Relaxed structures: Fm-3m CaO(100) on Immm Sr2PdO3(001)

6 cells of CaO(100) on 5 of Sr2PdO3(001), with [011] along [100]; the film is strained by +3.8% and −1.8% in the plane and −0.3% along its normal. The learned potential PET-MAD placed the film on the substrate, for up to three pairs of terminations. DFT then relaxed up to 6 Å on each side of the interface, with the rest of the substrate held and the rest of the film rigid, and the same atoms of each slab alone.

The interface (48 Ca, 108 O, 20 Pd and 40 Sr atoms), relaxed in r2SCAN+rVV10:
216
Lattice="3.5184 0 0 0 19.9623 0 0 0 56" pbc="T T F"
O 1.761 1.996 6.86
O 1.761 5.989 6.86
O 1.761 9.981 6.86
O 1.761 13.974 6.86
O 1.761 17.966 6.86
Sr 3.515 -0.002 6.999
Sr 3.515 3.991 6.999
Sr 3.515 7.983 6.999
Sr 3.515 11.976 6.999
Sr 3.515 15.968 6.999
O 1.753 -0.001 8.816
O 1.753 3.991 8.816
O 1.753 7.984 8.816
O 1.753 11.976 8.816
O 1.753 15.969 8.816
Pd 1.761 1.994 8.898
Pd 1.761 5.987 8.898
Pd 1.761 9.979 8.898
Pd 1.761 13.972 8.898
Pd 1.761 17.964 8.898
Sr 3.516 0 10.762
Sr 3.516 3.992 10.762
Sr 3.516 7.984 10.762
Sr 3.516 11.977 10.762
Sr 3.516 15.969 10.762
O 1.76 1.995 10.947
O 1.76 5.987 10.947
O 1.76 9.98 10.947
O 1.76 13.972 10.947
O 1.76 17.965 10.947
O 0 0 13.226
O 0 3.992 13.226
O 0 7.985 13.226
O 0 11.977 13.226
O 0 15.97 13.226
Sr 1.759 1.996 13.396
Sr 1.759 5.989 13.396
Sr 1.759 9.981 13.396
Sr 1.759 13.974 13.396
Sr 1.759 17.966 13.396
Pd 0 0 15.275
O 0 1.996 15.275
Pd 0 3.992 15.275
O 0 5.989 15.275
Pd 0 7.985 15.275
O 0 9.981 15.275
Pd 0 11.977 15.275
O 0 13.974 15.275
Pd 0 15.97 15.275
O 0 17.966 15.275
Sr 1.759 1.996 17.154
Sr 1.759 5.989 17.154
Sr 1.759 9.981 17.154
Sr 1.759 13.974 17.154
Sr 1.759 17.966 17.154
O 0 0 17.324
O 0 3.992 17.324
O 0 7.985 17.324
O 0 11.977 17.324
O 0 15.97 17.324
O 1.759 1.996 19.616
O 1.759 5.989 19.616
O 1.759 9.981 19.616
O 1.759 13.974 19.616
O 1.759 17.966 19.616
Sr 0 0 19.785
Sr 0 3.993 19.785
Sr 0 7.985 19.785
Sr 0 11.977 19.785
Sr 0 15.97 19.785
O 1.759 0 21.665
Pd 1.759 1.996 21.665
O 1.759 3.992 21.665
Pd 1.759 5.989 21.665
O 1.759 7.985 21.665
Pd 1.759 9.981 21.665
O 1.759 11.977 21.665
Pd 1.759 13.974 21.665
O 1.759 15.97 21.665
Pd 1.759 17.966 21.665
Sr 0 0 23.544
Sr 0 3.992 23.544
Sr 0 7.985 23.544
Sr 0 11.977 23.544
Sr 0 15.97 23.544
O 1.759 1.996 23.714
O 1.759 5.989 23.714
O 1.759 9.981 23.714
O 1.759 13.974 23.714
O 1.759 17.966 23.714
O 3.501 3.976 25.982
O 3.499 7.986 25.967
O 3.502 11.991 25.983
O 3.499 16.032 26.05
O 3.5 19.9 26.048
Sr 1.793 5.981 26.131
Sr 1.806 9.989 26.13
Sr 1.789 1.967 26.171
Sr 1.78 14.002 26.174
Sr 1.741 17.965 26.246
O 0.094 2.022 28.012
Pd 3.482 4.023 28.021
O 0.107 6.004 27.957
Pd 3.478 7.985 27.997
O 0.137 9.964 27.963
Pd 3.483 11.942 28.023
O 0.071 13.946 28.014
Pd 3.488 0.019 28.124
Pd 3.488 15.951 28.128
O 3.513 17.967 28.344
Sr 1.772 2.155 29.901
Sr 1.774 6.057 29.867
Sr 1.783 9.906 29.871
Sr 1.765 13.814 29.901
O 3.502 4.107 30.067
O 3.505 7.981 30.051
O 3.503 11.859 30.07
Sr 1.749 17.974 30.08
O 3.496 0.157 30.163
O 3.495 15.814 30.166
O 1.75 2.733 32.443
Ca 3.514 4.43 32.391
O 1.751 6.204 32.385
Ca 3.515 7.974 32.376
O 1.75 9.745 32.387
Ca 3.517 11.517 32.393
O 1.75 13.209 32.448
Ca 3.51 1.052 32.503
Ca 3.508 14.884 32.512
O 1.748 16.437 32.689
O 1.748 19.455 32.678
Ca 3.507 17.943 32.792
Ca 1.75 2.934 34.835
O 3.511 4.594 34.802
Ca 1.753 6.279 34.781
O 3.511 7.971 34.779
Ca 1.752 9.663 34.783
O 3.511 11.348 34.805
Ca 1.751 13.005 34.838
O 3.51 1.277 34.886
O 3.509 14.661 34.89
Ca 1.75 16.277 34.97
O 3.509 17.951 34.992
Ca 1.75 19.622 34.965
Ca 3.51 1.316 37.251
O 1.751 2.979 37.251
Ca 3.51 4.643 37.251
O 1.751 6.307 37.251
Ca 3.51 7.97 37.251
O 1.751 9.634 37.251
Ca 3.51 11.297 37.251
O 1.751 12.961 37.251
Ca 3.51 14.624 37.251
O 1.751 16.288 37.251
Ca 3.51 17.951 37.251
O 1.751 19.615 37.251
O 3.51 1.316 39.64
Ca 1.751 2.979 39.64
O 3.51 4.643 39.64
Ca 1.751 6.307 39.64
O 3.51 7.97 39.64
Ca 1.751 9.634 39.64
O 3.51 11.297 39.64
Ca 1.751 12.961 39.64
O 3.51 14.624 39.64
Ca 1.751 16.288 39.64
O 3.51 17.951 39.64
Ca 1.751 19.615 39.64
Ca 3.51 1.316 42.029
O 1.751 2.979 42.029
Ca 3.51 4.643 42.029
O 1.751 6.307 42.029
Ca 3.51 7.97 42.029
O 1.751 9.634 42.029
Ca 3.51 11.297 42.029
O 1.751 12.961 42.029
Ca 3.51 14.624 42.029
O 1.751 16.288 42.029
Ca 3.51 17.951 42.029
O 1.751 19.615 42.029
O 3.51 1.316 44.418
Ca 1.751 2.979 44.418
O 3.51 4.643 44.418
Ca 1.751 6.307 44.418
O 3.51 7.97 44.418
Ca 1.751 9.634 44.418
O 3.51 11.297 44.418
Ca 1.751 12.961 44.418
O 3.51 14.624 44.418
Ca 1.751 16.288 44.418
O 3.51 17.951 44.418
Ca 1.751 19.615 44.418
Ca 3.511 1.315 46.797
O 1.75 2.979 46.789
Ca 3.511 4.643 46.797
O 1.75 6.307 46.789
Ca 3.511 7.97 46.797
O 1.75 9.634 46.789
Ca 3.511 11.297 46.797
O 1.75 12.961 46.789
Ca 3.511 14.624 46.797
O 1.75 16.288 46.789
Ca 3.511 17.951 46.797
O 1.75 19.615 46.789
O 3.51 1.313 49.117
Ca 1.752 2.977 49.146
O 3.51 4.64 49.117
Ca 1.752 6.304 49.146
O 3.51 7.967 49.117
Ca 1.752 9.631 49.146
O 3.51 11.294 49.117
Ca 1.752 12.958 49.146
O 3.51 14.622 49.117
Ca 1.752 16.285 49.146
O 3.51 17.949 49.117
Ca 1.752 19.612 49.146

The strained slab of Fm-3m CaO(100) alone (48 Ca and 48 O atoms), relaxed in r2SCAN+rVV10:
96
Lattice="3.5184 0 0 0 19.9623 0 0 0 30.24" pbc="T T F"
Ca 3.511 1.315 6.819
O 1.751 2.978 6.838
Ca 3.511 4.642 6.819
O 1.751 6.305 6.838
Ca 3.511 7.969 6.819
O 1.751 9.633 6.838
Ca 3.511 11.296 6.819
O 1.751 12.96 6.838
Ca 3.511 14.623 6.819
O 1.751 16.287 6.838
Ca 3.511 17.95 6.819
O 1.751 19.614 6.838
O 3.511 1.315 9.153
Ca 1.751 2.979 9.162
O 3.511 4.642 9.153
Ca 1.751 6.306 9.162
O 3.511 7.969 9.153
Ca 1.751 9.633 9.162
O 3.511 11.296 9.153
Ca 1.751 12.96 9.162
O 3.511 14.623 9.153
Ca 1.751 16.287 9.162
O 3.511 17.951 9.153
Ca 1.751 19.614 9.162
Ca 3.511 1.316 11.537
O 1.752 2.979 11.537
Ca 3.511 4.643 11.537
O 1.752 6.306 11.537
Ca 3.511 7.97 11.537
O 1.752 9.633 11.537
Ca 3.511 11.297 11.537
O 1.752 12.96 11.537
Ca 3.511 14.624 11.537
O 1.752 16.288 11.537
Ca 3.511 17.951 11.537
O 1.752 19.615 11.537
O 3.511 1.316 13.926
Ca 1.752 2.979 13.926
O 3.511 4.643 13.926
Ca 1.752 6.306 13.926
O 3.511 7.97 13.926
Ca 1.752 9.633 13.926
O 3.511 11.297 13.926
Ca 1.752 12.96 13.926
O 3.511 14.624 13.926
Ca 1.752 16.288 13.926
O 3.511 17.951 13.926
Ca 1.752 19.615 13.926
Ca 3.511 1.316 16.315
O 1.752 2.979 16.315
Ca 3.511 4.643 16.315
O 1.752 6.306 16.315
Ca 3.511 7.97 16.315
O 1.752 9.633 16.315
Ca 3.511 11.297 16.315
O 1.752 12.96 16.315
Ca 3.511 14.624 16.315
O 1.752 16.288 16.315
Ca 3.511 17.951 16.315
O 1.752 19.615 16.315
O 3.511 1.316 18.704
Ca 1.752 2.979 18.704
O 3.511 4.643 18.704
Ca 1.752 6.306 18.704
O 3.511 7.97 18.704
Ca 1.752 9.633 18.704
O 3.511 11.297 18.704
Ca 1.752 12.96 18.704
O 3.511 14.624 18.704
Ca 1.752 16.288 18.704
O 3.511 17.951 18.704
Ca 1.752 19.615 18.704
Ca 3.511 1.315 21.084
O 1.75 2.979 21.075
Ca 3.511 4.642 21.084
O 1.75 6.306 21.075
Ca 3.511 7.969 21.084
O 1.75 9.633 21.075
Ca 3.511 11.296 21.084
O 1.75 12.96 21.075
Ca 3.511 14.623 21.084
O 1.75 16.288 21.075
Ca 3.511 17.951 21.084
O 1.75 19.615 21.075
O 3.51 1.313 23.404
Ca 1.752 2.977 23.432
O 3.51 4.64 23.404
Ca 1.752 6.304 23.432
O 3.51 7.967 23.404
Ca 1.752 9.631 23.432
O 3.51 11.294 23.404
Ca 1.752 12.958 23.432
O 3.51 14.621 23.404
Ca 1.752 16.285 23.432
O 3.51 17.948 23.404
Ca 1.752 19.612 23.432
